Relaxed structures from a DFT study of an adlayer of CH on Co/Si-terminated CoSi(100)

They can include metastable forms and reference structures, such as a clean host or a free molecule. Learned potentials proposed many of the starting structures, and made any amorphous part.

A slab (CCo48HSi48), relaxed in rev-vdW-DF2 with the first 48 atoms held:
98
Lattice="12.4992 0 0 -3.1248 9.3744 0 0 0 22.5" pbc="T T F"
Co 0 2.219 6
Co 6.25 2.219 6
Co 3.125 5.344 6
Co 9.374 5.344 6
Co 0 8.469 6
Co 6.25 8.469 6
Si 0.983 0 6.055
Si 7.232 0 6.055
Si 4.107 3.125 6.055
Si 10.357 3.125 6.055
Si 0.983 6.25 6.055
Si 7.232 6.25 6.055
Si 4.687 0.58 6.874
Si 10.937 0.58 6.874
Co 2.468 1.562 6.929
Co 8.718 1.562 6.929
Si 1.562 3.704 6.874
Si 7.812 3.704 6.874
Co -0.657 4.687 6.929
Co 5.593 4.687 6.929
Si -1.562 6.829 6.874
Si 4.687 6.829 6.874
Co 2.468 7.812 6.929
Co 8.718 7.812 6.929
Co 4.687 2.468 8.21
Co 10.937 2.468 8.21
Co 1.562 5.593 8.21
Co 7.812 5.593 8.21
Co -1.562 8.718 8.21
Co 4.687 8.718 8.21
Si 0.58 1.562 8.264
Si 6.829 1.562 8.264
Si 3.704 4.687 8.264
Si 9.954 4.687 8.264
Si 0.58 7.812 8.264
Si 6.829 7.812 8.264
Co 5.344 0 9.139
Co 11.594 0 9.139
Si 3.125 0.983 9.084
Si 9.374 0.983 9.084
Co 2.219 3.125 9.139
Co 8.469 3.125 9.139
Si 0 4.107 9.084
Si 6.25 4.107 9.084
Co -0.906 6.25 9.139
Co 5.344 6.25 9.139
Si 3.125 7.232 9.084
Si 9.374 7.232 9.084
Co 0.005 2.219 10.422
Co 6.267 2.216 10.413
Co 3.144 5.338 10.444
Co 9.387 5.343 10.428
Co 0.01 8.458 10.427
Co 6.253 8.463 10.424
Si 7.233 0.002 10.481
Si 4.118 3.108 10.459
Si 10.36 3.134 10.494
Si 0.992 6.254 10.521
Si 7.231 6.251 10.491
Si -2.146 9.371 10.49
Si 4.672 0.579 11.286
Si 10.934 0.569 11.299
Co 2.474 1.542 11.287
Co 8.73 1.541 11.302
Si 1.563 3.694 11.303
Si 7.82 3.702 11.299
Co -0.623 4.671 11.318
Co 5.618 4.663 11.295
Si -1.556 6.824 11.303
Si 4.673 6.827 11.335
Co 2.475 7.81 11.33
Co 8.726 7.785 11.307
Co 4.737 2.487 12.591
Co 10.973 2.489 12.605
Co 7.848 5.616 12.613
Co -1.525 8.746 12.607
Co 4.74 8.776 12.607
Si 3.772 4.551 12.727
Co 1.644 5.57 12.662
Si 0.593 1.538 12.833
Si 6.864 1.584 12.831
Si 9.988 4.684 12.845
Si 6.837 7.781 12.832
Si 0.609 7.83 12.879
Co 5.277 0.082 13.426
Co 2.155 3.055 13.419
Co 8.473 3.084 13.398
Co -0.912 6.213 13.409
Co 5.333 6.185 13.442
Co 8.446 9.314 13.4
Si 3.171 0.978 13.475
Si 9.467 0.953 13.469
Si 0.061 4.07 13.487
Si 6.353 4.066 13.484
Si 9.471 7.198 13.465
Si 3.164 7.51 13.578
C 3.335 5.777 14.096
H 3.171 5.409 15.114

A slab (CCo48HSi48), relaxed in rev-vdW-DF2 with the first 48 atoms held:
98
Lattice="12.4992 0 0 -3.1248 9.3744 0 0 0 22.5" pbc="T T F"
Co 0 2.219 6
Co 6.25 2.219 6
Co 3.125 5.344 6
Co 9.374 5.344 6
Co 0 8.469 6
Co 6.25 8.469 6
Si 0.983 0 6.055
Si 7.232 0 6.055
Si 4.107 3.125 6.055
Si 10.357 3.125 6.055
Si 0.983 6.25 6.055
Si 7.232 6.25 6.055
Si 4.687 0.58 6.874
Si 10.937 0.58 6.874
Co 2.468 1.562 6.929
Co 8.718 1.562 6.929
Si 1.562 3.704 6.874
Si 7.812 3.704 6.874
Co -0.657 4.687 6.929
Co 5.593 4.687 6.929
Si -1.562 6.829 6.874
Si 4.687 6.829 6.874
Co 2.468 7.812 6.929
Co 8.718 7.812 6.929
Co 4.687 2.468 8.21
Co 10.937 2.468 8.21
Co 1.562 5.593 8.21
Co 7.812 5.593 8.21
Co -1.562 8.718 8.21
Co 4.687 8.718 8.21
Si 0.58 1.562 8.264
Si 6.829 1.562 8.264
Si 3.704 4.687 8.264
Si 9.954 4.687 8.264
Si 0.58 7.812 8.264
Si 6.829 7.812 8.264
Co 5.344 0 9.139
Co 11.594 0 9.139
Si 3.125 0.983 9.084
Si 9.374 0.983 9.084
Co 2.219 3.125 9.139
Co 8.469 3.125 9.139
Si 0 4.107 9.084
Si 6.25 4.107 9.084
Co -0.906 6.25 9.139
Co 5.344 6.25 9.139
Si 3.125 7.232 9.084
Si 9.374 7.232 9.084
Co 0.007 2.211 10.422
Co 6.266 2.224 10.428
Co 3.128 5.334 10.421
Co 9.384 5.339 10.437
Co 0.018 8.462 10.421
Co 6.264 8.468 10.428
Si 7.231 0.009 10.487
Si 4.107 3.122 10.492
Si 10.355 3.124 10.493
Si 0.983 6.245 10.495
Si 7.24 6.256 10.509
Si -2.139 9.367 10.494
Si 4.692 0.568 11.3
Si 10.944 0.575 11.308
Co 2.478 1.525 11.312
Co 8.723 1.559 11.303
Si 1.567 3.682 11.299
Si 7.816 3.724 11.318
Co -0.639 4.65 11.307
Co 5.61 4.664 11.308
Si -1.544 6.819 11.287
Si 4.673 6.804 11.301
Co 2.489 7.786 11.311
Co 8.758 7.808 11.307
Co 4.725 2.482 12.603
Co 10.968 2.474 12.612
Co 1.609 5.6 12.608
Co -1.504 8.726 12.616
Co 4.708 8.736 12.603
Co 7.849 5.67 12.658
Si 0.587 1.509 12.842
Si 6.859 1.556 12.846
Si 3.727 4.657 12.839
Si 0.623 7.794 12.843
Si 6.781 7.846 12.761
Si 9.995 4.663 12.852
Co 2.203 3.051 13.4
Co 8.444 3.101 13.425
Co -0.867 6.175 13.392
Co 5.301 6.183 13.413
Co 2.215 9.328 13.404
Si 3.223 0.935 13.474
Si 9.409 0.979 13.486
Si 0.097 4.04 13.459
Si 6.327 4.065 13.469
Si 3.202 7.2 13.49
Si 9.606 7.165 13.528
Co 8.385 9.332 13.468
C 7.923 7.382 14.215
H 7.538 7.223 15.229

A slab (C4Co48H4Si48), relaxed in rev-vdW-DF2 with the first 48 atoms held:
104
Lattice="12.4992 0 0 -3.1248 9.3744 0 0 0 22.5" pbc="T T F"
Co 0 2.219 6
Co 6.25 2.219 6
Co 3.125 5.344 6
Co 9.374 5.344 6
Co 0 8.469 6
Co 6.25 8.469 6
Si 0.983 0 6.055
Si 7.232 0 6.055
Si 4.107 3.125 6.055
Si 10.357 3.125 6.055
Si 0.983 6.25 6.055
Si 7.232 6.25 6.055
Si 4.687 0.58 6.874
Si 10.937 0.58 6.874
Co 2.468 1.562 6.929
Co 8.718 1.562 6.929
Si 1.562 3.704 6.874
Si 7.812 3.704 6.874
Co -0.657 4.687 6.929
Co 5.593 4.687 6.929
Si -1.562 6.829 6.874
Si 4.687 6.829 6.874
Co 2.468 7.812 6.929
Co 8.718 7.812 6.929
Co 4.687 2.468 8.21
Co 10.937 2.468 8.21
Co 1.562 5.593 8.21
Co 7.812 5.593 8.21
Co -1.562 8.718 8.21
Co 4.687 8.718 8.21
Si 0.58 1.562 8.264
Si 6.829 1.562 8.264
Si 3.704 4.687 8.264
Si 9.954 4.687 8.264
Si 0.58 7.812 8.264
Si 6.829 7.812 8.264
Co 5.344 0 9.139
Co 11.594 0 9.139
Si 3.125 0.983 9.084
Si 9.374 0.983 9.084
Co 2.219 3.125 9.139
Co 8.469 3.125 9.139
Si 0 4.107 9.084
Si 6.25 4.107 9.084
Co -0.906 6.25 9.139
Co 5.344 6.25 9.139
Si 3.125 7.232 9.084
Si 9.374 7.232 9.084
Co 0.007 2.204 10.415
Co 6.249 2.208 10.436
Si 10.361 3.107 10.446
Co 3.134 5.339 10.416
Co 9.384 5.336 10.426
Co 0.006 8.466 10.441
Co 6.266 8.451 10.434
Si 0.995 0.021 10.506
Si 4.115 3.146 10.51
Si 0.988 6.244 10.456
Si 7.256 6.242 10.469
Si 4.118 9.366 10.472
Si 4.661 0.575 11.333
Si 10.906 0.582 11.305
Co 2.485 1.572 11.332
Co 8.711 1.554 11.294
Si 1.54 3.707 11.276
Si 7.77 3.702 11.306
Co -0.658 4.662 11.264
Co 5.61 4.705 11.319
Si -1.58 6.821 11.322
Si 4.667 6.837 11.284
Co 2.481 7.798 11.281
Co 8.761 7.811 11.312
Co 4.749 2.492 12.648
Co 10.971 2.515 12.583
Co 1.571 5.618 12.582
Co 7.89 5.614 12.637
Co -1.483 8.736 12.65
Co 4.724 8.721 12.626
Si 6.844 1.44 12.749
Si 9.98 4.567 12.717
Si 0.6 7.678 12.74
Si 6.895 7.725 12.686
Si 0.587 1.608 12.866
Si 3.718 4.752 12.857
Co 8.334 3.13 13.43
Co 2.136 3.219 13.412
Co -0.976 6.14 13.426
Co 5.223 6.347 13.442
Co 2.143 9.272 13.443
Co 11.499 0.078 13.452
Si 0.043 4.088 13.476
Si 3.134 7.213 13.491
Si 9.412 1.247 13.586
Si 3.128 1.276 13.588
Si 6.24 4.422 13.603
Si 9.414 7.518 13.59
C 6.356 2.685 14.111
C 9.541 5.783 14.112
C 0.158 8.921 14.113
C 6.368 8.87 14.088
H 6.19 2.31 15.126
H 9.375 5.408 15.127
H 6.234 8.498 15.109
H -0.013 8.551 15.129

A slab (C4Co48H4Si48), relaxed in rev-vdW-DF2 with the first 48 atoms held:
104
Lattice="12.4992 0 0 -3.1248 9.3744 0 0 0 22.5" pbc="T T F"
Co 0 2.219 6
Co 6.25 2.219 6
Co 3.125 5.344 6
Co 9.374 5.344 6
Co 0 8.469 6
Co 6.25 8.469 6
Si 0.983 0 6.055
Si 7.232 0 6.055
Si 4.107 3.125 6.055
Si 10.357 3.125 6.055
Si 0.983 6.25 6.055
Si 7.232 6.25 6.055
Si 4.687 0.58 6.874
Si 10.937 0.58 6.874
Co 2.468 1.562 6.929
Co 8.718 1.562 6.929
Si 1.562 3.704 6.874
Si 7.812 3.704 6.874
Co -0.657 4.687 6.929
Co 5.593 4.687 6.929
Si -1.562 6.829 6.874
Si 4.687 6.829 6.874
Co 2.468 7.812 6.929
Co 8.718 7.812 6.929
Co 4.687 2.468 8.21
Co 10.937 2.468 8.21
Co 1.562 5.593 8.21
Co 7.812 5.593 8.21
Co -1.562 8.718 8.21
Co 4.687 8.718 8.21
Si 0.58 1.562 8.264
Si 6.829 1.562 8.264
Si 3.704 4.687 8.264
Si 9.954 4.687 8.264
Si 0.58 7.812 8.264
Si 6.829 7.812 8.264
Co 5.344 0 9.139
Co 11.594 0 9.139
Si 3.125 0.983 9.084
Si 9.374 0.983 9.084
Co 2.219 3.125 9.139
Co 8.469 3.125 9.139
Si 0 4.107 9.084
Si 6.25 4.107 9.084
Co -0.906 6.25 9.139
Co 5.344 6.25 9.139
Si 3.125 7.232 9.084
Si 9.374 7.232 9.084
Co 0.014 2.215 10.43
Co 6.264 2.215 10.43
Co 3.131 5.326 10.443
Co 9.38 5.326 10.443
Co 0.005 8.459 10.409
Co 6.254 8.459 10.409
Si -2.134 9.363 10.449
Si 4.116 9.363 10.448
Si 4.127 3.122 10.477
Si 10.377 3.122 10.477
Si 0.985 6.261 10.502
Si 7.235 6.261 10.502
Si 4.665 0.584 11.281
Si 10.914 0.584 11.281
Co 2.499 1.549 11.27
Co 8.749 1.549 11.27
Si 1.542 3.702 11.327
Si 7.792 3.702 11.327
Co -0.637 4.688 11.323
Co 5.612 4.687 11.323
Si -1.606 6.829 11.312
Si 4.644 6.829 11.312
Co 2.454 7.817 11.305
Co 8.704 7.816 11.305
Co 4.743 2.469 12.64
Co 10.993 2.469 12.64
Co 1.624 5.612 12.646
Co 7.873 5.612 12.646
Co -1.525 8.77 12.575
Co 4.725 8.77 12.575
Si 0.633 1.466 12.693
Si 6.883 1.466 12.692
Si 3.732 4.567 12.741
Si 9.982 4.567 12.742
Si 0.581 7.844 12.85
Si 6.83 7.843 12.85
Co 5.213 0.073 13.427
Co 11.463 0.072 13.427
Co 2.152 3.037 13.439
Co 8.402 3.037 13.439
Si 3.141 0.965 13.496
Si 9.39 0.964 13.496
Co -1.008 6.319 13.455
Co 5.241 6.319 13.455
Si 0.025 4.381 13.59
Si 6.274 4.38 13.59
Si 3.144 7.546 13.598
Si 9.393 7.545 13.598
C 0.163 2.642 14.107
C 6.413 2.641 14.107
C 3.241 5.802 14.094
C 9.49 5.802 14.094
H 0.005 2.26 15.121
H 6.255 2.26 15.12
H 3.087 5.427 15.111
H 9.337 5.427 15.111

A slab (C4Co48H4Si48), relaxed in rev-vdW-DF2 with the first 48 atoms held:
104
Lattice="12.4992 0 0 -3.1248 9.3744 0 0 0 22.5" pbc="T T F"
Co 0 2.219 6
Co 6.25 2.219 6
Co 3.125 5.344 6
Co 9.374 5.344 6
Co 0 8.469 6
Co 6.25 8.469 6
Si 0.983 0 6.055
Si 7.232 0 6.055
Si 4.107 3.125 6.055
Si 10.357 3.125 6.055
Si 0.983 6.25 6.055
Si 7.232 6.25 6.055
Si 4.687 0.58 6.874
Si 10.937 0.58 6.874
Co 2.468 1.562 6.929
Co 8.718 1.562 6.929
Si 1.562 3.704 6.874
Si 7.812 3.704 6.874
Co -0.657 4.687 6.929
Co 5.593 4.687 6.929
Si -1.562 6.829 6.874
Si 4.687 6.829 6.874
Co 2.468 7.812 6.929
Co 8.718 7.812 6.929
Co 4.687 2.468 8.21
Co 10.937 2.468 8.21
Co 1.562 5.593 8.21
Co 7.812 5.593 8.21
Co -1.562 8.718 8.21
Co 4.687 8.718 8.21
Si 0.58 1.562 8.264
Si 6.829 1.562 8.264
Si 3.704 4.687 8.264
Si 9.954 4.687 8.264
Si 0.58 7.812 8.264
Si 6.829 7.812 8.264
Co 5.344 0 9.139
Co 11.594 0 9.139
Si 3.125 0.983 9.084
Si 9.374 0.983 9.084
Co 2.219 3.125 9.139
Co 8.469 3.125 9.139
Si 0 4.107 9.084
Si 6.25 4.107 9.084
Co -0.906 6.25 9.139
Co 5.344 6.25 9.139
Si 3.125 7.232 9.084
Si 9.374 7.232 9.084
Co 0 2.207 10.437
Co 6.266 2.203 10.409
Co 3.13 5.336 10.441
Co 9.379 5.338 10.425
Co 0.015 8.46 10.415
Co 6.249 8.468 10.448
Si 7.249 0.015 10.508
Si 4.112 3.109 10.453
Si 10.368 3.143 10.505
Si 7.229 6.229 10.468
Si 0.996 6.272 10.507
Si -2.141 9.361 10.454
Si 4.676 0.577 11.28
Si 10.913 0.569 11.332
Co 2.473 1.538 11.273
Co 8.745 1.591 11.343
Si 1.529 3.689 11.327
Si 7.795 3.721 11.276
Co -0.621 4.694 11.315
Co 5.607 4.654 11.294
Si -1.573 6.838 11.277
Si 4.665 6.822 11.332
Co 2.499 7.821 11.329
Co 8.715 7.777 11.283
Co 4.679 2.475 12.601
Co 1.629 5.614 12.646
Co -1.54 8.743 12.579
Si 0.593 1.417 12.734
Co 10.998 2.484 12.653
Si 3.681 4.551 12.709
Co 7.853 5.602 12.675
Si 6.854 7.69 12.734
Co 4.767 8.757 12.662
Si 6.871 1.599 12.82
Si 10.038 4.751 12.817
Si 0.613 7.879 12.865
Co 5.277 0.102 13.428
Co 2.13 2.999 13.433
Co 8.416 3.274 13.439
Co 5.279 6.129 13.409
Co -0.966 6.353 13.42
Co 8.405 9.255 13.439
Si 3.159 0.946 13.479
Si 6.108 3.976 13.49
Si 9.436 7.215 13.496
Si 9.381 1.292 13.628
Si 0.012 4.403 13.602
Si 3.143 7.529 13.581
C 0.142 2.663 14.104
C 3.307 5.801 14.098
C 6.423 8.924 14.121
C 7.544 4.653 14.397
H -0.032 2.289 15.118
H 3.15 5.427 15.115
H 6.25 8.55 15.135
H 7.726 5.02 15.411

A slab (C6Co48H6Si48), relaxed in rev-vdW-DF2 with the first 48 atoms held:
108
Lattice="12.4992 0 0 -3.1248 9.3744 0 0 0 22.5" pbc="T T F"
Co 0 2.219 6
Co 6.25 2.219 6
Co 3.125 5.344 6
Co 9.374 5.344 6
Co 0 8.469 6
Co 6.25 8.469 6
Si 0.983 0 6.055
Si 7.232 0 6.055
Si 4.107 3.125 6.055
Si 10.357 3.125 6.055
Si 0.983 6.25 6.055
Si 7.232 6.25 6.055
Si 4.687 0.58 6.874
Si 10.937 0.58 6.874
Co 2.468 1.562 6.929
Co 8.718 1.562 6.929
Si 1.562 3.704 6.874
Si 7.812 3.704 6.874
Co -0.657 4.687 6.929
Co 5.593 4.687 6.929
Si -1.562 6.829 6.874
Si 4.687 6.829 6.874
Co 2.468 7.812 6.929
Co 8.718 7.812 6.929
Co 4.687 2.468 8.21
Co 10.937 2.468 8.21
Co 1.562 5.593 8.21
Co 7.812 5.593 8.21
Co -1.562 8.718 8.21
Co 4.687 8.718 8.21
Si 0.58 1.562 8.264
Si 6.829 1.562 8.264
Si 3.704 4.687 8.264
Si 9.954 4.687 8.264
Si 0.58 7.812 8.264
Si 6.829 7.812 8.264
Co 5.344 0 9.139
Co 11.594 0 9.139
Si 3.125 0.983 9.084
Si 9.374 0.983 9.084
Co 2.219 3.125 9.139
Co 8.469 3.125 9.139
Si 0 4.107 9.084
Si 6.25 4.107 9.084
Co -0.906 6.25 9.139
Co 5.344 6.25 9.139
Si 3.125 7.232 9.084
Si 9.374 7.232 9.084
Co 0.002 2.206 10.429
Co 6.251 2.206 10.429
Co 3.126 5.331 10.429
Co 9.376 5.331 10.429
Co 0.002 8.456 10.429
Co 6.251 8.456 10.429
Si 4.122 3.123 10.466
Si 10.371 3.123 10.466
Si 0.997 6.248 10.466
Si 7.246 6.248 10.466
Si -2.128 9.373 10.466
Si 4.122 9.373 10.466
Si 4.647 0.585 11.3
Si 10.896 0.585 11.3
Co 2.48 1.562 11.303
Co 8.73 1.562 11.303
Si 1.522 3.709 11.3
Si 7.772 3.709 11.3
Co -0.644 4.687 11.303
Co 5.605 4.687 11.303
Si -1.603 6.834 11.3
Si 4.647 6.834 11.3
Co 2.48 7.811 11.303
Co 8.73 7.811 11.303
Co 4.734 2.501 12.634
Co 10.984 2.501 12.634
Co 1.609 5.626 12.634
Co 7.859 5.626 12.634
Co -1.516 8.75 12.634
Co 4.734 8.75 12.634
Si 0.595 1.471 12.717
Si 6.844 1.471 12.717
Si 3.719 4.596 12.717
Si 9.969 4.596 12.717
Si 0.595 7.721 12.717
Si 6.845 7.721 12.717
Co 5.195 0.033 13.43
Co 11.445 0.033 13.43
Co 2.07 3.158 13.43
Co 8.32 3.158 13.431
Co -1.055 6.282 13.43
Co 5.195 6.282 13.431
Si 3.129 1.27 13.595
Si 9.379 1.27 13.595
Si 0.004 4.395 13.595
Si 6.254 4.395 13.595
Si 3.129 7.519 13.595
Si 9.379 7.519 13.595
C 0.091 2.661 14.116
C 6.34 2.661 14.116
C 3.215 5.785 14.116
C 9.465 5.785 14.116
C 0.091 8.91 14.116
C 6.341 8.91 14.116
H -0.061 2.288 15.132
H 6.189 2.288 15.133
H 3.063 5.412 15.133
H 9.314 5.412 15.133
H -0.059 8.537 15.133
H 6.191 8.537 15.133

A slab (C6Co48H6Si48), relaxed in rev-vdW-DF2 with the first 48 atoms held:
108
Lattice="12.4992 0 0 -3.1248 9.3744 0 0 0 22.5" pbc="T T F"
Co 0 2.219 6
Co 6.25 2.219 6
Co 3.125 5.344 6
Co 9.374 5.344 6
Co 0 8.469 6
Co 6.25 8.469 6
Si 0.983 0 6.055
Si 7.232 0 6.055
Si 4.107 3.125 6.055
Si 10.357 3.125 6.055
Si 0.983 6.25 6.055
Si 7.232 6.25 6.055
Si 4.687 0.58 6.874
Si 10.937 0.58 6.874
Co 2.468 1.562 6.929
Co 8.718 1.562 6.929
Si 1.562 3.704 6.874
Si 7.812 3.704 6.874
Co -0.657 4.687 6.929
Co 5.593 4.687 6.929
Si -1.562 6.829 6.874
Si 4.687 6.829 6.874
Co 2.468 7.812 6.929
Co 8.718 7.812 6.929
Co 4.687 2.468 8.21
Co 10.937 2.468 8.21
Co 1.562 5.593 8.21
Co 7.812 5.593 8.21
Co -1.562 8.718 8.21
Co 4.687 8.718 8.21
Si 0.58 1.562 8.264
Si 6.829 1.562 8.264
Si 3.704 4.687 8.264
Si 9.954 4.687 8.264
Si 0.58 7.812 8.264
Si 6.829 7.812 8.264
Co 5.344 0 9.139
Co 11.594 0 9.139
Si 3.125 0.983 9.084
Si 9.374 0.983 9.084
Co 2.219 3.125 9.139
Co 8.469 3.125 9.139
Si 0 4.107 9.084
Si 6.25 4.107 9.084
Co -0.906 6.25 9.139
Co 5.344 6.25 9.139
Si 3.125 7.232 9.084
Si 9.374 7.232 9.084
Co 0.001 2.206 10.428
Co 6.255 2.212 10.417
Si 4.112 3.12 10.439
Co 3.135 5.333 10.433
Co 9.353 5.329 10.449
Co 0.006 8.446 10.428
Co 6.251 8.462 10.434
Si 7.24 0.02 10.485
Si 10.369 3.125 10.469
Si 1.001 6.24 10.465
Si 7.236 6.236 10.5
Si -2.13 9.364 10.461
Si 4.647 0.569 11.299
Si 10.907 0.589 11.3
Co 2.465 1.55 11.29
Co 8.731 1.581 11.319
Si 1.525 3.706 11.299
Si 7.78 3.743 11.29
Co -0.638 4.684 11.296
Co 5.609 4.675 11.324
Si -1.601 6.833 11.297
Si 4.666 6.835 11.291
Co 2.487 7.804 11.306
Co 8.733 7.799 11.318
Co 4.66 2.497 12.578
Co 10.986 2.5 12.639
Co 1.631 5.627 12.641
Co -1.506 8.744 12.63
Co 4.722 8.733 12.626
Si 0.602 1.467 12.712
Si 3.715 4.591 12.709
Si 9.987 4.617 12.709
Si 0.611 7.717 12.709
Si 6.86 7.785 12.695
Si 6.827 1.524 12.791
Co 7.793 5.629 12.823
Co 11.451 0.047 13.444
Co 2.068 3.14 13.426
Co 8.337 3.166 13.397
Co -1.032 6.287 13.424
Co 5.222 0.057 13.453
Si 6.188 3.805 13.491
Co 5.331 6.263 13.469
Si 3.136 1.253 13.609
Si 9.361 1.274 13.598
Si 0.017 4.394 13.596
Si 3.137 7.509 13.583
Si 9.395 7.543 13.622
C 0.095 2.655 14.114
C 3.348 5.789 14.124
C 9.508 5.803 14.123
C 0.106 8.889 14.11
C 6.327 8.915 14.116
C 6.669 5.275 14.406
H -0.064 2.278 15.129
H 3.181 5.415 15.139
H 9.381 5.407 15.135
H -0.041 8.498 15.121
H 6.169 8.534 15.13
H 7.008 5.493 15.425

A slab (C8Co48H8Si48), relaxed in rev-vdW-DF2 with the first 48 atoms held:
112
Lattice="12.4992 0 0 -3.1248 9.3744 0 0 0 22.5" pbc="T T F"
Co 0 2.219 6
Co 6.25 2.219 6
Co 3.125 5.344 6
Co 9.374 5.344 6
Co 0 8.469 6
Co 6.25 8.469 6
Si 0.983 0 6.055
Si 7.232 0 6.055
Si 4.107 3.125 6.055
Si 10.357 3.125 6.055
Si 0.983 6.25 6.055
Si 7.232 6.25 6.055
Si 4.687 0.58 6.874
Si 10.937 0.58 6.874
Co 2.468 1.562 6.929
Co 8.718 1.562 6.929
Si 1.562 3.704 6.874
Si 7.812 3.704 6.874
Co -0.657 4.687 6.929
Co 5.593 4.687 6.929
Si -1.562 6.829 6.874
Si 4.687 6.829 6.874
Co 2.468 7.812 6.929
Co 8.718 7.812 6.929
Co 4.687 2.468 8.21
Co 10.937 2.468 8.21
Co 1.562 5.593 8.21
Co 7.812 5.593 8.21
Co -1.562 8.718 8.21
Co 4.687 8.718 8.21
Si 0.58 1.562 8.264
Si 6.829 1.562 8.264
Si 3.704 4.687 8.264
Si 9.954 4.687 8.264
Si 0.58 7.812 8.264
Si 6.829 7.812 8.264
Co 5.344 0 9.139
Co 11.594 0 9.139
Si 3.125 0.983 9.084
Si 9.374 0.983 9.084
Co 2.219 3.125 9.139
Co 8.469 3.125 9.139
Si 0 4.107 9.084
Si 6.25 4.107 9.084
Co -0.906 6.25 9.139
Co 5.344 6.25 9.139
Si 3.125 7.232 9.084
Si 9.374 7.232 9.084
Si 7.242 0.006 10.442
Co 6.251 2.202 10.413
Si 4.122 3.114 10.447
Co 3.133 5.334 10.415
Co 9.385 5.341 10.438
Si 7.246 6.262 10.444
Co 6.259 8.467 10.425
Si 1.001 0.005 10.494
Co -0.004 2.186 10.473
Si 10.372 3.121 10.476
Si 0.999 6.262 10.469
Co 0.004 8.452 10.451
Si 4.647 0.585 11.297
Si 10.889 0.595 11.348
Co 2.464 1.563 11.339
Co 8.727 1.575 11.297
Si 1.534 3.699 11.288
Si 7.765 3.711 11.281
Co -0.632 4.716 11.309
Co 5.609 4.69 11.275
Si -1.597 6.829 11.347
Si 4.643 6.836 11.28
Co 2.464 7.813 11.312
Co 8.745 7.845 11.322
Co 4.765 2.512 12.61
Co 1.743 5.587 12.608
Co 7.792 5.622 12.591
Co 4.69 8.756 12.588
Si 6.842 1.491 12.677
Co 10.94 2.518 12.664
Si 3.777 4.576 12.677
Si 9.903 4.608 12.714
Si 6.789 7.737 12.658
Co -1.39 8.703 12.673
Si 0.641 7.692 12.845
Si 0.554 1.478 12.892
Co 5.235 0.033 13.429
Co 2.08 3.173 13.438
Co 8.288 3.178 13.431
Co 5.23 6.29 13.414
Si -0.041 4.467 13.502
Co 11.183 0.014 13.6
Si 9.288 1.289 13.63
Si 3.199 1.367 13.613
Si 6.236 4.387 13.589
Co -1.325 6.265 13.635
Si 3.184 7.535 13.6
Si 9.248 7.551 13.555
C 6.333 2.653 14.107
C 3.314 5.787 14.07
C 9.244 5.817 14.097
C 0.543 6.176 14.06
C 6.127 8.892 14.08
C 0.173 9.03 14.118
C -2.596 9.289 14.083
C 0.1 2.814 14.153
H 0.925 0.153 15.08
H 6.172 2.261 15.115
H 3.09 5.375 15.061
H 9.066 5.422 15.103
H 0.961 6.405 15.051
H 5.973 8.472 15.08
H -0.062 8.642 15.113
H -0.104 2.482 15.173

A slab (C8Co48H8Si48), relaxed in rev-vdW-DF2 with the first 48 atoms held:
112
Lattice="12.4992 0 0 -3.1248 9.3744 0 0 0 22.5" pbc="T T F"
Co 0 2.219 6
Co 6.25 2.219 6
Co 3.125 5.344 6
Co 9.374 5.344 6
Co 0 8.469 6
Co 6.25 8.469 6
Si 0.983 0 6.055
Si 7.232 0 6.055
Si 4.107 3.125 6.055
Si 10.357 3.125 6.055
Si 0.983 6.25 6.055
Si 7.232 6.25 6.055
Si 4.687 0.58 6.874
Si 10.937 0.58 6.874
Co 2.468 1.562 6.929
Co 8.718 1.562 6.929
Si 1.562 3.704 6.874
Si 7.812 3.704 6.874
Co -0.657 4.687 6.929
Co 5.593 4.687 6.929
Si -1.562 6.829 6.874
Si 4.687 6.829 6.874
Co 2.468 7.812 6.929
Co 8.718 7.812 6.929
Co 4.687 2.468 8.21
Co 10.937 2.468 8.21
Co 1.562 5.593 8.21
Co 7.812 5.593 8.21
Co -1.562 8.718 8.21
Co 4.687 8.718 8.21
Si 0.58 1.562 8.264
Si 6.829 1.562 8.264
Si 3.704 4.687 8.264
Si 9.954 4.687 8.264
Si 0.58 7.812 8.264
Si 6.829 7.812 8.264
Co 5.344 0 9.139
Co 11.594 0 9.139
Si 3.125 0.983 9.084
Si 9.374 0.983 9.084
Co 2.219 3.125 9.139
Co 8.469 3.125 9.139
Si 0 4.107 9.084
Si 6.25 4.107 9.084
Co -0.906 6.25 9.139
Co 5.344 6.25 9.139
Si 3.125 7.232 9.084
Si 9.374 7.232 9.084
Co 0.02 2.208 10.428
Co 6.253 2.192 10.418
Si 4.127 3.113 10.447
Si 10.386 3.11 10.44
Co 3.125 5.349 10.421
Co 9.379 5.325 10.441
Si 7.232 6.25 10.43
Co 6.249 8.469 10.424
Si 7.239 0.003 10.466
Si 0.988 6.278 10.483
Co -0.033 8.422 10.516
Si -2.128 9.354 10.507
Si 4.648 0.585 11.306
Si 10.919 0.58 11.291
Co 2.495 1.561 11.309
Co 8.734 1.567 11.316
Si 1.544 3.713 11.28
Si 7.763 3.693 11.278
Co -0.618 4.73 11.321
Co 5.598 4.681 11.267
Si 4.636 6.848 11.289
Co 2.459 7.824 11.333
Co 8.719 7.802 11.312
Si -1.622 6.861 11.393
Co 4.761 2.517 12.621
Co 10.996 2.462 12.601
Si 9.965 4.519 12.591
Co 1.714 5.598 12.614
Co 7.704 5.613 12.588
Co 4.749 8.787 12.634
Si 6.868 1.499 12.724
Si 0.619 1.563 12.726
Si 3.762 4.593 12.671
Si 6.785 7.763 12.663
Si 0.569 7.728 12.899
Co -1.544 8.838 12.873
Co 5.225 0.05 13.442
Co 2.084 3.204 13.435
Co 8.354 3.217 13.443
Co 5.202 6.289 13.413
Si -0.047 4.47 13.54
Si 9.092 7.187 13.494
Co 8.44 9.361 13.479
Si 9.4 1.31 13.606
Si 3.168 1.377 13.624
Si 6.182 4.364 13.583
Si 3.194 7.563 13.613
Co -1.421 6.225 13.66
C 6.359 2.655 14.139
C 0.102 2.762 14.114
C 9.177 5.405 14.054
C 3.279 5.805 14.064
C 0.495 6.201 14.077
C 6.431 8.954 14.115
C 0.151 9.06 14.182
C -2.561 8.477 14.439
H -0.066 2.39 15.129
H 9.044 5.116 15.104
H 3.066 5.393 15.058
H 0.93 6.422 15.061
H 6.262 8.558 15.121
H 6.187 2.283 15.153
H -0.015 8.7 15.2
H -2.264 8.68 15.473
